Relaxed structures from a DFT study of RhCl(CO) adsorbed on Rh(211) precovered with 5.6 CO per nm²

They can include metastable forms and reference structures, such as a clean host or a free molecule. Learned potentials proposed many of the starting structures, and made any amorphous part.

A slab (C7ClO7Rh73), relaxed in rev-vdW-DF2 with the first 36 atoms held:
88
Lattice="10.4379 0 0 -2.0876 10.227 0 0 0 25" pbc="T T F"
Rh 9.394 0.852 6
Rh 7.307 2.557 6
Rh 5.219 4.261 6
Rh 3.131 5.966 6
Rh 1.044 7.67 6
Rh -1.044 9.375 6
Rh 3.479 0 6.778
Rh 1.392 1.704 6.778
Rh -0.696 3.409 6.778
Rh 7.654 5.114 6.778
Rh 5.567 6.818 6.778
Rh 3.479 8.523 6.778
Rh 5.915 0.852 7.556
Rh 3.827 2.557 7.556
Rh 1.74 4.261 7.556
Rh -0.348 5.966 7.556
Rh 8.002 7.67 7.556
Rh 5.915 9.375 7.556
Rh 0 0 8.334
Rh 8.35 1.704 8.334
Rh 6.263 3.409 8.334
Rh 4.175 5.114 8.334
Rh 2.088 6.818 8.334
Rh 0 8.523 8.334
Rh 2.436 0.852 9.112
Rh 0.348 2.557 9.112
Rh 8.698 4.261 9.112
Rh 6.611 5.966 9.112
Rh 4.523 7.67 9.112
Rh 2.436 9.375 9.112
Rh 6.959 0 9.89
Rh 4.871 1.704 9.89
Rh 2.783 3.409 9.89
Rh 0.696 5.114 9.89
Rh -1.392 6.818 9.89
Rh 6.959 8.523 9.89
Rh 9.382 0.842 10.643
Rh 5.204 4.242 10.642
Rh 1.039 7.662 10.631
Rh -1.047 9.37 10.628
Rh 7.291 2.542 10.669
Rh 3.125 5.947 10.659
Rh 1.369 1.692 11.407
Rh 9.735 3.404 11.423
Rh 7.644 5.102 11.409
Rh 5.561 6.798 11.419
Rh 3.479 8.513 11.411
Rh 1.379 10.216 11.408
Rh 5.904 0.868 12.23
Rh 3.815 2.543 12.196
Rh 1.753 4.249 12.237
Rh -0.349 5.976 12.19
Rh 8.002 7.666 12.196
Rh 5.922 9.375 12.192
Rh 6.267 3.417 12.977
Rh 4.162 5.133 12.998
Rh 2.093 6.818 12.99
Rh 0.013 8.533 12.975
Rh -2.073 10.218 12.971
Rh 8.321 1.675 13.079
Rh 2.394 0.831 13.682
Rh 4.507 7.631 13.689
Rh 2.389 9.311 13.738
Rh 0.334 2.51 13.779
Rh 8.682 4.274 13.757
Rh 6.636 5.974 13.852
Rh 0.681 5.175 14.521
Rh 7.003 8.581 14.54
Rh 4.843 10.112 14.535
Rh 4.846 1.623 14.558
Rh 2.719 3.384 14.617
Rh -1.306 6.943 14.562
C 8.969 2.506 14.842
Rh 5.224 4.245 15.187
C 3.083 10.047 15.604
C 8.67 8.587 15.686
C 6.491 5.594 15.847
C 0.219 6.57 15.89
O 8.754 2.328 15.997
C 1.261 3.924 15.951
C 5.959 9.467 16.074
O -1.3 9.241 16.532
Cl 4.059 2.7 16.569
O 2.729 9.673 16.669
O 6.93 5.959 16.873
O 0.613 6.97 16.912
O 1.006 3.612 17.05
O 6.003 9.496 17.238

A slab (C7ClO7Rh73), relaxed in rev-vdW-DF2 with the first 36 atoms held:
88
Lattice="10.4379 0 0 -2.0876 10.227 0 0 0 25" pbc="T T F"
Rh 9.394 0.852 6
Rh 7.307 2.557 6
Rh 5.219 4.261 6
Rh 3.131 5.966 6
Rh 1.044 7.67 6
Rh -1.044 9.375 6
Rh 3.479 0 6.778
Rh 1.392 1.704 6.778
Rh -0.696 3.409 6.778
Rh 7.654 5.114 6.778
Rh 5.567 6.818 6.778
Rh 3.479 8.523 6.778
Rh 5.915 0.852 7.556
Rh 3.827 2.557 7.556
Rh 1.74 4.261 7.556
Rh -0.348 5.966 7.556
Rh 8.002 7.67 7.556
Rh 5.915 9.375 7.556
Rh 0 0 8.334
Rh 8.35 1.704 8.334
Rh 6.263 3.409 8.334
Rh 4.175 5.114 8.334
Rh 2.088 6.818 8.334
Rh 0 8.523 8.334
Rh 2.436 0.852 9.112
Rh 0.348 2.557 9.112
Rh 8.698 4.261 9.112
Rh 6.611 5.966 9.112
Rh 4.523 7.67 9.112
Rh 2.436 9.375 9.112
Rh 6.959 0 9.89
Rh 4.871 1.704 9.89
Rh 2.783 3.409 9.89
Rh 0.696 5.114 9.89
Rh -1.392 6.818 9.89
Rh 6.959 8.523 9.89
Rh 9.381 0.841 10.645
Rh 5.207 4.242 10.636
Rh 1.039 7.662 10.632
Rh -1.049 9.37 10.632
Rh 7.296 2.541 10.67
Rh 3.126 5.944 10.656
Rh 1.374 1.69 11.405
Rh 9.731 3.408 11.424
Rh 7.644 5.097 11.415
Rh 5.56 6.795 11.419
Rh 3.476 8.512 11.411
Rh 1.38 10.217 11.409
Rh 5.908 0.867 12.231
Rh 3.817 2.546 12.202
Rh 1.742 4.256 12.227
Rh -0.349 5.98 12.198
Rh 7.993 7.665 12.187
Rh 5.922 9.374 12.191
Rh 6.263 3.402 12.97
Rh 4.172 5.134 13.001
Rh 2.084 6.822 12.987
Rh 0.005 8.526 12.979
Rh -2.07 10.225 12.978
Rh 8.334 1.676 13.092
Rh 2.392 0.832 13.685
Rh 4.501 7.635 13.679
Rh 2.384 9.303 13.739
Rh 0.366 2.533 13.764
Rh 8.674 4.263 13.778
Rh 6.61 5.981 13.861
Rh 0.705 5.181 14.548
Rh -1.371 6.896 14.529
Rh 7.013 8.6 14.549
Rh 4.841 10.112 14.53
Rh 4.833 1.604 14.557
Rh 2.744 3.467 14.582
C 9.019 2.521 14.853
Rh 5.268 4.191 15.187
C 3.085 10.027 15.605
C 8.673 8.501 15.72
C 2.205 5.09 15.794
C 6.323 5.707 15.862
O 8.85 2.333 16.015
C -0.434 5.949 16.045
C 5.993 9.525 16.071
Cl 3.984 2.644 16.545
O -1.27 9.083 16.602
O 2.702 5.596 16.724
O 2.737 9.642 16.668
O 6.594 6.185 16.898
O -0.533 5.842 17.204
O 6.051 9.601 17.232

A slab (C7ClO7Rh73), relaxed in rev-vdW-DF2 with the first 36 atoms held:
88
Lattice="10.4379 0 0 -2.0876 10.227 0 0 0 25" pbc="T T F"
Rh 9.394 0.852 6
Rh 7.307 2.557 6
Rh 5.219 4.261 6
Rh 3.131 5.966 6
Rh 1.044 7.67 6
Rh -1.044 9.375 6
Rh 3.479 0 6.778
Rh 1.392 1.704 6.778
Rh -0.696 3.409 6.778
Rh 7.654 5.114 6.778
Rh 5.567 6.818 6.778
Rh 3.479 8.523 6.778
Rh 5.915 0.852 7.556
Rh 3.827 2.557 7.556
Rh 1.74 4.261 7.556
Rh -0.348 5.966 7.556
Rh 8.002 7.67 7.556
Rh 5.915 9.375 7.556
Rh 0 0 8.334
Rh 8.35 1.704 8.334
Rh 6.263 3.409 8.334
Rh 4.175 5.114 8.334
Rh 2.088 6.818 8.334
Rh 0 8.523 8.334
Rh 2.436 0.852 9.112
Rh 0.348 2.557 9.112
Rh 8.698 4.261 9.112
Rh 6.611 5.966 9.112
Rh 4.523 7.67 9.112
Rh 2.436 9.375 9.112
Rh 6.959 0 9.89
Rh 4.871 1.704 9.89
Rh 2.783 3.409 9.89
Rh 0.696 5.114 9.89
Rh -1.392 6.818 9.89
Rh 6.959 8.523 9.89
Rh 9.385 0.844 10.63
Rh 7.29 2.548 10.645
Rh 3.116 5.945 10.637
Rh 1.043 7.656 10.647
Rh -1.048 9.367 10.634
Rh 5.201 4.247 10.67
Rh 1.38 1.691 11.409
Rh 9.723 3.4 11.402
Rh 5.563 6.803 11.409
Rh 3.479 8.493 11.441
Rh 1.38 10.215 11.415
Rh 7.626 5.119 11.453
Rh 5.916 0.853 12.2
Rh 3.837 2.555 12.205
Rh 1.735 4.247 12.196
Rh -0.354 5.976 12.194
Rh 8.007 7.677 12.212
Rh 5.923 9.382 12.183
Rh 0.004 0.004 12.984
Rh 8.368 1.699 12.971
Rh 4.159 5.105 12.985
Rh 2.074 6.827 13.001
Rh -0.001 8.524 12.987
Rh 6.238 3.364 13.089
Rh 2.389 0.808 13.74
Rh 0.295 2.536 13.684
Rh 4.514 7.691 13.734
Rh 2.405 9.332 13.688
Rh 8.721 4.236 13.752
Rh 6.595 5.932 13.815
Rh 6.985 0.055 14.541
Rh 0.674 5.129 14.544
Rh 4.817 1.588 14.55
Rh 2.711 3.332 14.566
Rh -1.333 6.907 14.584
Rh 7.029 8.65 14.56
C 6.984 4.125 14.858
Rh 3.113 5.877 15.245
C 8.666 0.08 15.668
C 3.043 1.62 15.662
C 0.248 6.699 15.777
Cl 5.23 6.682 15.864
O 6.842 3.861 16.008
C 8.305 8.058 16.035
C 5.924 0.892 16.081
C 2.049 4.371 16.169
O 9.149 0.737 16.504
O 2.702 1.175 16.7
O 0.794 7.216 16.678
O 5.95 0.885 17.246
O 8.426 8.253 17.179
O 1.76 4.224 17.303

A slab (C7ClO7Rh73), relaxed in rev-vdW-DF2 with the first 36 atoms held:
88
Lattice="10.4379 0 0 -2.0876 10.227 0 0 0 25" pbc="T T F"
Rh 9.394 0.852 6
Rh 7.307 2.557 6
Rh 5.219 4.261 6
Rh 3.131 5.966 6
Rh 1.044 7.67 6
Rh -1.044 9.375 6
Rh 3.479 0 6.778
Rh 1.392 1.704 6.778
Rh -0.696 3.409 6.778
Rh 7.654 5.114 6.778
Rh 5.567 6.818 6.778
Rh 3.479 8.523 6.778
Rh 5.915 0.852 7.556
Rh 3.827 2.557 7.556
Rh 1.74 4.261 7.556
Rh -0.348 5.966 7.556
Rh 8.002 7.67 7.556
Rh 5.915 9.375 7.556
Rh 0 0 8.334
Rh 8.35 1.704 8.334
Rh 6.263 3.409 8.334
Rh 4.175 5.114 8.334
Rh 2.088 6.818 8.334
Rh 0 8.523 8.334
Rh 2.436 0.852 9.112
Rh 0.348 2.557 9.112
Rh 8.698 4.261 9.112
Rh 6.611 5.966 9.112
Rh 4.523 7.67 9.112
Rh 2.436 9.375 9.112
Rh 6.959 0 9.89
Rh 4.871 1.704 9.89
Rh 2.783 3.409 9.89
Rh 0.696 5.114 9.89
Rh -1.392 6.818 9.89
Rh 6.959 8.523 9.89
Rh 9.381 0.83 10.65
Rh 5.218 4.254 10.641
Rh 3.124 5.954 10.636
Rh 1.037 7.656 10.638
Rh -1.049 9.36 10.637
Rh 7.303 2.543 10.656
Rh 1.378 1.706 11.398
Rh 9.74 3.39 11.438
Rh 7.654 5.101 11.425
Rh 5.563 6.793 11.408
Rh 3.47 8.507 11.422
Rh 1.387 10.216 11.41
Rh 5.92 0.865 12.211
Rh 3.828 2.555 12.2
Rh 1.731 4.259 12.2
Rh -0.356 5.978 12.219
Rh 8.001 7.661 12.2
Rh 5.912 9.367 12.196
Rh 0.001 0.009 12.955
Rh 8.364 1.675 12.98
Rh 4.16 5.127 12.976
Rh 2.084 6.824 12.986
Rh 0.017 8.52 13.015
Rh 6.244 3.375 13.077
Rh 2.41 0.815 13.669
Rh 4.523 7.621 13.681
Rh 0.335 2.545 13.791
Rh 8.715 4.226 13.763
Rh 6.578 5.95 13.778
Rh 2.409 9.32 13.757
Rh 4.781 1.655 14.542
Rh 2.82 3.463 14.543
Rh 4.853 10.158 14.528
Rh 0.74 5.169 14.567
Rh -1.368 6.856 14.615
Rh 6.928 8.525 14.612
C 6.941 4.168 14.843
Rh -1.099 9.487 15.191
C 5.229 -0.001 15.682
C 2.436 5.076 15.703
Cl 0.422 1.426 15.926
O 6.788 3.937 15.998
C 7.605 7.216 15.991
C 3.923 2.625 16.075
C -0.143 6.214 16.083
C 5.981 9.626 16.087
O 2.952 5.684 16.556
O 2.784 9.772 16.711
O 7.326 6.86 17.07
O 3.939 2.686 17.238
O 0 6.338 17.235
O 6.089 9.795 17.235

A slab (C7ClO7Rh73), relaxed in rev-vdW-DF2 with the first 36 atoms held:
88
Lattice="10.4379 0 0 -2.0876 10.227 0 0 0 25" pbc="T T F"
Rh 9.394 0.852 6
Rh 7.307 2.557 6
Rh 5.219 4.261 6
Rh 3.131 5.966 6
Rh 1.044 7.67 6
Rh -1.044 9.375 6
Rh 3.479 0 6.778
Rh 1.392 1.704 6.778
Rh -0.696 3.409 6.778
Rh 7.654 5.114 6.778
Rh 5.567 6.818 6.778
Rh 3.479 8.523 6.778
Rh 5.915 0.852 7.556
Rh 3.827 2.557 7.556
Rh 1.74 4.261 7.556
Rh -0.348 5.966 7.556
Rh 8.002 7.67 7.556
Rh 5.915 9.375 7.556
Rh 0 0 8.334
Rh 8.35 1.704 8.334
Rh 6.263 3.409 8.334
Rh 4.175 5.114 8.334
Rh 2.088 6.818 8.334
Rh 0 8.523 8.334
Rh 2.436 0.852 9.112
Rh 0.348 2.557 9.112
Rh 8.698 4.261 9.112
Rh 6.611 5.966 9.112
Rh 4.523 7.67 9.112
Rh 2.436 9.375 9.112
Rh 6.959 0 9.89
Rh 4.871 1.704 9.89
Rh 2.783 3.409 9.89
Rh 0.696 5.114 9.89
Rh -1.392 6.818 9.89
Rh 6.959 8.523 9.89
Rh 9.387 0.847 10.648
Rh 5.205 4.244 10.636
Rh 1.041 7.663 10.643
Rh -1.051 9.366 10.632
Rh 7.299 2.545 10.653
Rh 3.13 5.958 10.657
Rh 1.374 1.691 11.403
Rh 7.642 5.097 11.411
Rh 5.562 6.792 11.435
Rh 3.473 8.507 11.423
Rh 1.381 10.204 11.406
Rh 9.713 3.407 11.45
Rh 5.929 0.843 12.207
Rh 3.829 2.545 12.165
Rh 1.74 4.284 12.181
Rh -0.351 5.968 12.206
Rh 8.001 7.669 12.183
Rh 5.916 9.38 12.21
Rh 6.252 3.398 12.958
Rh 4.166 5.098 12.991
Rh -0.013 8.544 12.983
Rh -2.065 10.218 12.973
Rh 8.33 1.649 13.096
Rh 2.056 6.797 13.09
Rh 2.432 0.847 13.706
Rh 6.59 5.971 13.736
Rh 0.374 2.529 13.754
Rh 8.659 4.212 13.818
Rh 4.513 7.637 13.773
Rh 2.393 9.386 13.765
Rh 4.872 1.684 14.501
Rh 2.73 3.381 14.48
Rh 0.655 5.099 14.503
Rh 6.994 8.563 14.534
Rh -1.325 6.937 14.567
Rh 4.837 10.2 14.616
C 9.09 2.404 14.867
C 2.74 7.633 14.854
Rh 5.096 4.237 15.295
C 8.653 8.533 15.726
Cl 7.248 4.9 15.896
O 8.955 2.145 16.018
C -0.126 6.166 16.017
O 2.598 7.446 16.019
C 5.911 0.957 16.068
C 5.854 9.217 16.072
C 3.338 4.08 16.225
O -1.334 9.155 16.605
O 5.859 1.085 17.228
O -0.004 6.193 17.178
O 5.794 9.024 17.222
O 2.984 4.326 17.314
